Relaxed crystal structures

CsCrMo2O8 (P-3m1), relaxed in r2SCAN+U:
{"group": "P-3m1", "cell": {"a": 5.68, "c": 8.022}, "sites": [["Cs", "1a", 0, 0, 0], ["Cr", "1b", 0, 0, 0.5], ["Mo", "2d", "1/3", "2/3", 0.2893], ["O", "2d", "1/3", "2/3", 0.0743], ["O", "6i", 0.1613, 0.8387, 0.3568]]}

Ba2CrRuO6 (P-3m1), relaxed in r2SCAN+U:
{"group": "P-3m1", "cell": {"a": 5.768, "c": 4.95}, "sites": [["Ba", "2d", "1/3", "2/3", 0.7528], ["Cr", "1a", 0, 0, 0], ["Ru", "1b", 0, 0, 0.5], ["O", "6i", 0.153, 0.847, 0.25]]}

CrRuO4 (P-421m), relaxed in r2SCAN+U:
{"group": "P-42_1m", "cell": {"a": 4.538, "c": 5.951}, "sites": [["Cr", "2c", 0, 0.5, 0.1211], ["Ru", "2c", 0, 0.5, 0.6299], ["O", "4e", 0.3022, 0.8022, 0.1288], ["O", "4e", 0.3055, 0.8055, 0.6235]]}

Sr2CrRuO6 (Fm-3m), relaxed in r2SCAN+U:
{"group": "Fm-3m", "cell": {"a": 7.781}, "sites": [["Sr", "8c", 0.25, 0.25, 0.25], ["Cr", "4a", 0, 0, 0], ["Ru", "4b", 0.5, 0.5, 0.5], ["O", "24e", 0.2506, 0, 0]]}
